Relaxed structures from a DFT study of the etch step (*C)3Si(OH) + HF(g) + HF(g) → (*C)2SiF(OH) + *CH + HF(g) (HF breaking the Si-C back bond, with a second HF as the proton's relay) on 4H-SiC(0001), with one OH on each top Si atom

They can include metastable forms, forms that only their symmetry keeps from distorting, and reference structures, such as a clean host or a free molecule. Many lattices were held, and may come from another functional. Learned potentials proposed many of the starting structures, and made any amorphous part.

A slab (48 C, 1 F, 25 H, 12 O and 48 Si atoms), relaxed in r2SCAN+rVV10 with the first 36 atoms held:
134
Lattice="10.6518 0 0 -5.3259 9.2248 0 0 0 27.5" pbc="T T F"
H 0 0 6
H 5.326 0 6
H 2.663 1.538 6
H 7.989 1.538 6
H 0 3.075 6
H 5.326 3.075 6
H -2.663 4.613 6
H 2.663 4.613 6
H 0 6.15 6
H 5.326 6.15 6
H -2.663 7.688 6
H 2.663 7.688 6
C 0 0 7.098
C 5.326 0 7.098
C 2.663 1.537 7.098
C 7.989 1.537 7.098
C 0 3.075 7.098
C 5.326 3.075 7.098
C -2.663 4.612 7.098
C 2.663 4.612 7.098
C 0 6.15 7.098
C 5.326 6.15 7.098
C -2.663 7.687 7.098
C 2.663 7.687 7.098
Si 3.551 0 7.729
Si 8.877 0 7.729
Si 0.888 1.537 7.729
Si 6.214 1.537 7.729
Si -1.775 3.075 7.729
Si 3.551 3.075 7.729
Si 0.888 4.612 7.729
Si 6.213 4.612 7.729
Si -1.775 6.15 7.729
Si 3.551 6.15 7.729
Si -4.438 7.687 7.729
Si 0.888 7.687 7.729
C 3.553 0.005 9.598
C 8.872 0.003 9.619
C 0.886 1.543 9.618
C 6.219 1.536 9.621
C -1.778 3.079 9.629
C 3.564 3.077 9.617
C 0.889 4.607 9.62
C 6.219 4.613 9.621
C -1.778 6.145 9.62
C 3.546 6.15 9.599
C -4.44 7.691 9.608
C 0.88 7.677 9.617
Si -0.003 0.004 10.24
Si 2.669 1.54 10.231
Si 2.67 4.612 10.237
Si 5.316 6.152 10.223
Si -2.658 7.696 10.221
Si 2.657 7.682 10.232
Si -0.003 9.221 10.234
Si 7.99 1.544 10.264
Si -0.005 3.078 10.263
Si 5.343 3.074 10.259
Si -2.663 4.613 10.275
Si -0.007 6.135 10.257
C -0.002 0.002 12.119
C 2.675 1.54 12.101
C 2.677 4.611 12.114
C 5.301 6.158 12.087
C -2.654 7.71 12.083
C 2.651 7.674 12.104
C -0.006 9.217 12.108
C 7.993 1.545 12.164
C -0.006 3.079 12.161
C 5.356 3.073 12.156
C -2.676 4.633 12.192
C -0.012 6.123 12.154
Si 1.781 0.01 12.732
Si 1.795 3.072 12.735
Si -3.589 6.218 12.7
Si 4.422 7.691 12.737
Si 1.765 9.207 12.729
Si -0.876 1.529 12.791
Si 4.45 1.534 12.752
Si 4.455 4.612 12.757
Si 1.771 6.132 12.753
Si -0.891 7.677 12.751
Si 7.126 3.087 12.855
Si -0.91 4.598 12.854
C -3.662 6.343 14.547
C 1.785 0.022 14.604
C 4.472 1.523 14.632
C 1.853 3.054 14.599
C 4.483 4.603 14.649
C 1.774 6.098 14.644
C -0.89 7.654 14.636
C 4.403 7.695 14.618
C 1.75 9.148 14.589
C -0.863 1.515 14.706
H 7.505 5.405 14.679
C 7.154 3.011 14.821
C -0.858 4.543 14.81
Si 2.709 1.519 15.225
Si 2.712 4.583 15.235
Si 2.645 7.638 15.213
Si -0.007 9.194 15.24
Si 7.984 1.375 15.272
Si 0.146 3.016 15.291
Si 5.346 3.056 15.315
Si 0.005 6.136 15.296
Si 5.289 6.184 15.259
Si -2.662 7.737 15.255
Si -5.305 9.195 15.261
Si -2.358 4.1 15.889
F -2.93 5.32 16.742
O 7.851 1.098 16.909
O 2.758 1.46 16.878
O 0.566 3.012 16.908
O 2.819 4.558 16.889
O 0.119 6.27 16.946
O 5.274 6.266 16.902
O 2.649 7.629 16.883
O -2.637 7.813 16.899
O -0.055 9.171 16.884
O 5.339 9.199 16.903
O 5.337 3.016 16.959
H 7.921 0.157 17.18
O -1.856 3.286 17.222
H 1.835 7.219 17.235
H -2.468 8.722 17.207
H 5.348 0.825 17.29
H 1.915 1.768 17.259
H 2.007 4.188 17.284
H 4.38 6.267 17.277
H -0.62 6.754 17.349
H 5.593 8.346 17.292
H 8.41 2.387 17.421
H -0.26 3.108 17.436
H 4.543 3.408 17.356

A slab (48 C, 1 F, 25 H, 12 O and 48 Si atoms), relaxed in r2SCAN+rVV10 with the first 36 atoms held:
134
Lattice="10.6518 0 0 -5.3259 9.2248 0 0 0 27.5" pbc="T T F"
H 0 0 6
H 5.326 0 6
H 2.663 1.538 6
H 7.989 1.538 6
H 0 3.075 6
H 5.326 3.075 6
H -2.663 4.613 6
H 2.663 4.613 6
H 0 6.15 6
H 5.326 6.15 6
H -2.663 7.688 6
H 2.663 7.688 6
C 0 0 7.098
C 5.326 0 7.098
C 2.663 1.537 7.098
C 7.989 1.537 7.098
C 0 3.075 7.098
C 5.326 3.075 7.098
C -2.663 4.612 7.098
C 2.663 4.612 7.098
C 0 6.15 7.098
C 5.326 6.15 7.098
C -2.663 7.687 7.098
C 2.663 7.687 7.098
Si 3.551 0 7.729
Si 8.877 0 7.729
Si 0.888 1.537 7.729
Si 6.214 1.537 7.729
Si -1.775 3.075 7.729
Si 3.551 3.075 7.729
Si 0.888 4.612 7.729
Si 6.213 4.612 7.729
Si -1.775 6.15 7.729
Si 3.551 6.15 7.729
Si -4.438 7.687 7.729
Si 0.888 7.687 7.729
C 3.554 0.006 9.598
C 8.872 0.003 9.619
C 0.886 1.542 9.619
C 6.22 1.536 9.62
C -1.777 3.078 9.628
C 3.563 3.076 9.616
C 0.889 4.606 9.62
C 6.218 4.614 9.621
C -1.777 6.145 9.62
C 3.545 6.15 9.6
C -4.44 7.692 9.608
C 0.881 7.678 9.617
Si 10.648 0.004 10.242
Si 2.669 1.54 10.232
Si 2.67 4.611 10.237
Si 5.315 6.153 10.223
Si -2.658 7.698 10.219
Si 2.658 7.684 10.235
Si -0.001 9.222 10.234
Si 7.99 1.543 10.265
Si -0.005 3.077 10.263
Si 5.342 3.074 10.257
Si -2.663 4.612 10.271
Si -0.005 6.134 10.255
C 10.648 0.002 12.124
C 2.675 1.54 12.103
C 2.678 4.609 12.111
C -0.007 6.122 12.149
C 5.301 6.159 12.087
C -2.652 7.712 12.082
C 2.652 7.678 12.108
C -0.004 9.219 12.106
C 7.992 1.545 12.165
C -0.008 3.077 12.162
C 5.355 3.073 12.153
C 7.978 4.63 12.185
Si 1.779 0.012 12.734
Si 1.794 3.072 12.737
Si -3.585 6.213 12.685
Si -0.882 7.675 12.741
Si 4.421 7.691 12.745
Si 1.765 9.209 12.739
Si -0.881 1.529 12.797
Si 4.45 1.535 12.751
Si -0.909 4.6 12.846
Si 4.454 4.612 12.755
Si 1.778 6.131 12.754
Si 7.123 3.085 12.85
C -3.655 6.338 14.532
C 1.781 0.021 14.614
C 4.47 1.523 14.632
C 1.846 3.054 14.599
C 4.484 4.605 14.644
C 1.786 6.096 14.634
C -0.876 7.645 14.623
C 4.398 7.694 14.632
C 1.747 9.158 14.603
C -0.871 1.513 14.716
H 7.516 5.399 14.665
C 7.146 3.018 14.812
C -0.866 4.547 14.803
Si 2.709 1.52 15.235
Si 2.714 4.583 15.246
Si 5.285 6.189 15.246
Si 2.628 7.635 15.246
Si -2.646 7.737 15.201
Si -0.014 9.187 15.234
Si 7.974 1.384 15.298
Si 0.138 3.013 15.288
Si 5.34 3.059 15.308
Si 0.026 6.117 15.306
Si 5.337 9.192 15.274
Si -2.397 4.153 15.839
O 7.767 0.978 16.899
O 2.81 1.46 16.875
O 0.575 2.977 16.903
O 2.823 4.494 16.887
O 0.065 6.105 16.946
O 5.256 6.335 16.884
O 2.479 7.565 16.882
O -2.622 7.662 16.86
O -0.164 9.1 16.879
O 5.334 9.19 16.918
O 5.311 3.049 16.955
F 8.818 3.145 17.016
O 7.63 5.14 16.963
H -2.752 6.09 17.054
H -1.853 8.136 17.23
H 5.224 0.737 17.319
H 1.945 1.519 17.304
H 4.459 3.369 17.305
H 2.023 4.084 17.26
H 5.863 5.712 17.316
H 0.804 6.636 17.296
H 5.4 8.293 17.29
H 2.491 8.469 17.253
H 8.141 1.575 17.55
H -0.151 3.047 17.529
